Relaxed structures from a DFT study of BuOH adsorbed on amorphous SiO2 with 4.1 OH per nm²

They can include metastable forms and reference structures, such as a clean host or a free molecule. Learned potentials proposed many of the starting structures, and made any amorphous part.

A slab (C4H22O61Si29), relaxed in r2SCAN+rVV10 with the first 34 atoms held:
116
Lattice="12.0481 0 0 -0.1842 12.0409 0 0 0 32" pbc="T T F"
H 6.495 8.504 5
H 1.397 2.37 5.221
H 5.891 4.253 5.189
H 11.44 11.547 5.236
O 0.269 11.591 5.618
O 0.771 2.226 5.933
O 8.161 3.645 6.092
H 10.633 4.226 6.212
Si 6.606 3.958 6.436
Si 6.571 8.685 6.449
Si 0.771 0.764 6.654
O 7.192 10.182 6.744
H 2.94 4.14 6.884
Si 9.444 3.98 7.027
O 5.941 2.668 7.147
O 7.549 7.546 7.092
O 5.076 8.57 7.086
O 2.237 0.405 7.21
O 6.488 5.182 7.481
O 9.145 0.083 7.704
O 11.695 0.874 7.784
O 9.067 5.368 7.81
O 3.884 10.753 7.875
O 9.703 2.679 7.951
Si 7.654 6.183 7.968
Si 7.948 10.878 8
Si 3.326 0.06 8.346
Si 10.2 1.178 8.301
Si 4.285 9.267 8.312
O 8.806 9.659 8.647
O 2.967 8.441 8.835
O 6.863 11.426 9.101
O 5.329 9.28 9.562
O 2.308 11.819 9.685
Si 3.013 4.288 8.33
O 3.002 5.884 8.464
O 4.471 1.164 8.66
Si 5.366 2.514 8.668
O 4.386 3.747 8.989
O 1.808 3.566 9.142
O 7.32 6.415 9.536
Si 2.846 7.02 9.569
O 6.53 2.616 9.809
O 10.356 1.098 9.902
Si 9.192 9.467 10.215
O 1.398 6.806 10.267
O 10.678 9.992 10.5
O 11.733 3.282 10.552
O 4.132 7.026 10.573
Si 1.303 3.309 10.664
O 8.997 7.955 10.713
Si 7.106 11.491 10.704
O 9.043 3.183 10.771
Si 10.455 2.372 10.907
Si 4.96 8.396 10.91
O 7.978 0.857 11.033
Si 7.614 2.429 11.004
Si 7.653 7.075 10.969
Si 2.007 0.279 11.142
O 8.173 10.355 11.106
O 1.946 1.912 11.221
O 0.329 11.781 11.373
O 6.405 7.992 11.491
O 1.71 4.586 11.605
Si 1.175 6.124 11.728
O 5.861 11.337 11.725
Si 11.428 10.565 11.809
O 3.971 9.255 11.851
O 7.939 6.044 12.172
O 11.713 6.145 12.322
O 2.754 11.614 12.271
O 10.719 1.831 12.401
O 0.228 9.312 12.369
O 7.137 2.747 12.517
O 1.967 7.171 12.703
O 10.361 11.214 12.877
H 5.442 4.623 13.031
Si 3.363 10.268 12.958
H 3.208 3.523 13.346
Si 10.285 0.689 13.445
H 4.206 5.835 13.38
Si 1.167 8.437 13.37
H 7.982 10.36 13.409
Si 5.944 11.281 13.377
Si 8.256 6.452 13.731
O 9.714 7.189 13.739
O 8.746 0.937 13.826
C 4.742 4.975 13.791
Si 11.197 6.567 13.831
O 7.128 10.263 13.846
Si 7.379 1.855 13.879
O 2.279 9.486 13.885
O 4.563 10.683 13.939
O 6.225 0.729 13.961
H 7.033 8.321 14.142
C 3.774 3.877 14.211
O 7.13 7.388 14.383
O 0.151 7.732 14.419
O 0.765 3.318 14.541
H 0.261 2.49 14.609
H 4.332 3.017 14.598
O 8.391 5.1 14.627
H 5.322 5.334 14.644
O 11.269 0.95 14.725
H 11.787 4.519 14.677
O 11.124 5.269 14.786
H 9.321 4.935 14.882
H 2.325 5.295 14.97
H 7.575 3.709 15.057
O 7.305 2.774 15.177
C 2.803 4.358 15.285
H 11.149 0.427 15.521
C 1.72 3.36 15.625
H 2.145 2.36 15.759
H 3.356 4.594 16.2
H 1.201 3.645 16.547

A slab (C4H22O61Si29), relaxed in r2SCAN+rVV10 with the first 34 atoms held:
116
Lattice="12.0481 0 0 -0.1842 12.0409 0 0 0 32" pbc="T T F"
H 6.495 8.504 5
H 1.397 2.37 5.221
H 5.891 4.253 5.189
H 11.44 11.547 5.236
O 0.269 11.591 5.618
O 0.771 2.226 5.933
O 8.161 3.645 6.092
H 10.633 4.226 6.212
Si 6.606 3.958 6.436
Si 6.571 8.685 6.449
Si 0.771 0.764 6.654
O 7.192 10.182 6.744
H 2.94 4.14 6.884
Si 9.444 3.98 7.027
O 5.941 2.668 7.147
O 7.549 7.546 7.092
O 5.076 8.57 7.086
O 2.237 0.405 7.21
O 6.488 5.182 7.481
O 9.145 0.083 7.704
O 11.695 0.874 7.784
O 9.067 5.368 7.81
O 3.884 10.753 7.875
O 9.703 2.679 7.951
Si 7.654 6.183 7.968
Si 7.948 10.878 8
Si 3.326 0.06 8.346
Si 10.2 1.178 8.301
Si 4.285 9.267 8.312
O 8.806 9.659 8.647
O 2.967 8.441 8.835
O 6.863 11.426 9.101
O 5.329 9.28 9.562
O 2.308 11.819 9.685
Si 3.024 4.297 8.325
O 3.032 5.893 8.448
O 4.47 1.164 8.659
Si 5.367 2.512 8.669
O 4.388 3.745 8.991
O 1.811 3.596 9.144
O 7.32 6.417 9.536
Si 2.856 7.016 9.563
O 6.524 2.614 9.813
O 10.346 1.094 9.902
O 1.406 6.77 10.249
Si 9.193 9.472 10.217
O 11.72 3.283 10.514
O 10.675 9.999 10.515
Si 1.284 3.311 10.648
O 4.132 7.028 10.577
O 8.999 7.957 10.713
Si 7.105 11.491 10.706
O 9.033 3.187 10.756
Si 10.443 2.374 10.899
Si 4.961 8.4 10.91
O 7.965 0.86 11.046
Si 7.608 2.433 11.011
Si 7.656 7.078 10.967
Si 2.001 0.278 11.139
O 8.169 10.355 11.102
O 1.935 1.917 11.212
O 0.327 11.782 11.377
O 6.404 7.989 11.493
O 1.673 4.567 11.636
Si 1.168 6.125 11.721
O 5.859 11.325 11.725
O 3.97 9.259 11.848
Si 11.409 10.584 11.831
O 7.946 6.045 12.17
O 11.706 6.148 12.317
O 2.756 11.626 12.271
O 10.723 1.863 12.393
O 0.205 9.325 12.394
O 7.14 2.765 12.523
O 1.957 7.182 12.683
H 3.881 4.378 12.94
O 10.348 11.25 12.885
Si 3.367 10.276 12.955
Si 1.164 8.448 13.369
Si 5.956 11.279 13.376
Si 10.336 0.73 13.485
H 4.464 5.96 13.456
H 8.027 10.434 13.554
H 2.152 2.898 13.679
Si 8.255 6.439 13.731
O 8.784 0.997 13.85
C 4.345 4.921 13.767
Si 11.209 6.567 13.831
O 9.719 7.162 13.765
O 6.249 0.73 13.946
Si 7.396 1.866 13.882
H 5.34 4.496 13.919
O 2.285 9.488 13.878
O 7.129 10.259 13.861
O 4.569 10.689 13.935
H 7.038 8.306 14.147
O 7.123 7.369 14.381
O 0.167 7.716 14.423
O 8.379 5.079 14.62
O 11.325 0.865 14.748
C 2.138 2.69 14.748
H 11.861 4.585 14.807
O 11.146 5.253 14.782
H 2.161 1.606 14.893
H 11.753 1.725 14.904
H 9.299 4.899 14.884
H 2.566 5.337 14.93
C 3.526 4.819 15.048
H 7.54 3.707 15.081
O 7.243 2.78 15.182
O 0.837 3.175 15.209
H 4.189 2.78 15.302
C 3.281 3.368 15.472
H 4.053 5.344 15.849
H 0.879 3.205 16.173
H 3.09 3.299 16.551

A slab (C4H22O61Si29), relaxed in r2SCAN+rVV10 with the first 34 atoms held:
116
Lattice="12.0481 0 0 -0.1842 12.0409 0 0 0 32" pbc="T T F"
H 6.495 8.504 5
H 1.397 2.37 5.221
H 5.891 4.253 5.189
H 11.44 11.547 5.236
O 0.269 11.591 5.618
O 0.771 2.226 5.933
O 8.161 3.645 6.092
H 10.633 4.226 6.212
Si 6.606 3.958 6.436
Si 6.571 8.685 6.449
Si 0.771 0.764 6.654
O 7.192 10.182 6.744
H 2.94 4.14 6.884
Si 9.444 3.98 7.027
O 5.941 2.668 7.147
O 7.549 7.546 7.092
O 5.076 8.57 7.086
O 2.237 0.405 7.21
O 6.488 5.182 7.481
O 9.145 0.083 7.704
O 11.695 0.874 7.784
O 9.067 5.368 7.81
O 3.884 10.753 7.875
O 9.703 2.679 7.951
Si 7.654 6.183 7.968
Si 7.948 10.878 8
Si 3.326 0.06 8.346
Si 10.2 1.178 8.301
Si 4.285 9.267 8.312
O 8.806 9.659 8.647
O 2.967 8.441 8.835
O 6.863 11.426 9.101
O 5.329 9.28 9.562
O 2.308 11.819 9.685
Si 3.038 4.308 8.323
O 3.066 5.905 8.431
O 4.468 1.165 8.659
Si 5.37 2.51 8.67
O 4.393 3.745 8.991
O 1.821 3.633 9.159
O 7.325 6.417 9.537
Si 2.866 7.012 9.558
O 6.521 2.611 9.818
O 10.35 1.098 9.899
O 1.416 6.719 10.234
Si 9.194 9.476 10.218
O 11.722 3.291 10.502
O 10.673 10.012 10.514
Si 1.286 3.315 10.649
O 4.132 7.032 10.583
O 9.029 3.197 10.735
O 9.005 7.96 10.711
Si 7.108 11.495 10.707
Si 10.439 2.386 10.885
Si 4.966 8.403 10.913
O 7.973 0.863 11.041
Si 7.612 2.436 11.011
Si 7.664 7.079 10.969
Si 2.004 0.282 11.139
O 8.169 10.356 11.102
O 1.937 1.924 11.215
O 0.328 11.794 11.375
O 6.408 7.987 11.492
O 1.657 4.548 11.686
Si 1.166 6.125 11.725
O 5.864 11.335 11.728
O 3.978 9.268 11.848
Si 11.406 10.598 11.831
O 7.96 6.049 12.171
O 11.712 6.139 12.337
O 2.763 11.634 12.268
O 10.709 1.882 12.379
O 0.2 9.337 12.393
O 7.16 2.768 12.527
O 1.955 7.212 12.649
O 10.353 11.266 12.887
Si 3.375 10.285 12.955
H 3.937 3.763 13.134
H 4.633 5.377 13.099
Si 1.165 8.465 13.362
Si 5.962 11.289 13.381
Si 10.344 0.751 13.481
H 1.247 3.517 13.572
H 8.038 10.469 13.606
Si 8.266 6.442 13.735
C 4.348 4.558 13.763
O 9.729 7.17 13.773
O 6.255 0.741 13.947
O 8.79 0.984 13.854
Si 7.41 1.868 13.89
Si 11.218 6.572 13.852
O 2.288 9.499 13.873
O 7.132 10.267 13.867
O 4.574 10.698 13.935
H 5.256 4.169 14.228
H 7.047 8.307 14.151
H 2.478 5.468 14.35
O 7.127 7.368 14.376
O 0.183 7.725 14.422
H 2.794 2.245 14.464
O 0.974 3.244 14.459
O 8.395 5.082 14.62
O 11.35 0.953 14.72
H 11.884 1.766 14.666
H 11.869 4.598 14.824
C 3.364 5.033 14.824
O 11.159 5.273 14.82
H 9.31 4.914 14.91
H 7.573 3.706 15.091
C 2.17 2.801 15.168
O 7.275 2.78 15.192
H 3.816 5.852 15.39
C 2.921 3.951 15.805
H 1.814 2.102 15.926
H 3.794 3.525 16.311
H 2.289 4.395 16.581

A slab (C4H22O61Si29), relaxed in r2SCAN+rVV10 with the first 34 atoms held:
116
Lattice="12.0481 0 0 -0.1842 12.0409 0 0 0 32" pbc="T T F"
H 6.495 8.504 5
H 1.397 2.37 5.221
H 5.891 4.253 5.189
H 11.44 11.547 5.236
O 0.269 11.591 5.618
O 0.771 2.226 5.933
O 8.161 3.645 6.092
H 10.633 4.226 6.212
Si 6.606 3.958 6.436
Si 6.571 8.685 6.449
Si 0.771 0.764 6.654
O 7.192 10.182 6.744
H 2.94 4.14 6.884
Si 9.444 3.98 7.027
O 5.941 2.668 7.147
O 7.549 7.546 7.092
O 5.076 8.57 7.086
O 2.237 0.405 7.21
O 6.488 5.182 7.481
O 9.145 0.083 7.704
O 11.695 0.874 7.784
O 9.067 5.368 7.81
O 3.884 10.753 7.875
O 9.703 2.679 7.951
Si 7.654 6.183 7.968
Si 7.948 10.878 8
Si 3.326 0.06 8.346
Si 10.2 1.178 8.301
Si 4.285 9.267 8.312
O 8.806 9.659 8.647
O 2.967 8.441 8.835
O 6.863 11.426 9.101
O 5.329 9.28 9.562
O 2.308 11.819 9.685
Si 3.021 4.293 8.326
O 3.021 5.889 8.454
O 4.47 1.164 8.66
Si 5.367 2.513 8.668
O 4.387 3.746 8.99
O 1.81 3.581 9.139
O 7.323 6.414 9.538
Si 2.851 7.017 9.565
O 6.53 2.619 9.806
O 10.351 1.096 9.902
Si 9.194 9.473 10.217
O 1.401 6.775 10.255
O 11.726 3.282 10.531
O 10.679 9.994 10.514
Si 1.293 3.306 10.649
O 4.129 7.028 10.577
O 9 7.958 10.712
Si 7.107 11.493 10.705
O 9.039 3.186 10.765
Si 10.449 2.37 10.908
Si 4.961 8.399 10.909
O 7.966 0.864 11.041
Si 7.61 2.437 11.006
Si 7.657 7.079 10.968
Si 2.003 0.273 11.141
O 8.172 10.358 11.101
O 1.937 1.912 11.217
O 0.332 11.772 11.384
O 6.404 7.99 11.49
O 1.698 4.567 11.623
Si 1.18 6.119 11.726
O 5.862 11.331 11.726
O 3.972 9.26 11.847
Si 11.409 10.575 11.833
O 7.949 6.056 12.179
O 11.726 6.119 12.343
O 2.763 11.626 12.273
O 10.727 1.85 12.402
O 0.201 9.315 12.403
O 7.127 2.773 12.513
O 1.969 7.186 12.679
O 10.34 11.239 12.879
Si 3.373 10.275 12.956
Si 1.172 8.444 13.372
Si 5.955 11.291 13.378
Si 10.319 0.715 13.485
H 8.036 10.474 13.563
H 3.155 4.744 13.654
Si 8.266 6.472 13.734
O 8.763 0.991 13.827
H 1.814 2.62 13.767
Si 11.223 6.558 13.848
O 9.741 7.17 13.759
O 6.231 0.746 13.944
Si 7.386 1.875 13.872
O 2.289 9.489 13.88
O 7.14 10.286 13.865
O 4.575 10.687 13.936
H 7.082 8.371 14.134
O 7.155 7.434 14.37
O 0.189 7.705 14.434
O 8.362 5.122 14.642
C 3.179 4.797 14.746
O 11.28 0.817 14.768
C 1.938 2.581 14.85
O 11.127 5.265 14.822
H 4.433 6.571 14.755
H 11.819 4.576 14.89
H 9.277 4.938 14.92
H 5.323 5.056 14.868
H 11.625 1.688 15.031
H 4.037 2.832 14.968
H 7.539 3.726 15.064
H 2.275 5.338 15.052
H 2.011 1.532 15.152
O 7.258 2.794 15.171
C 4.413 5.57 15.186
C 3.143 3.376 15.294
O 0.687 3.118 15.381
H 0.79 3.192 16.337
H 4.456 5.671 16.273
H 3.19 3.385 16.392
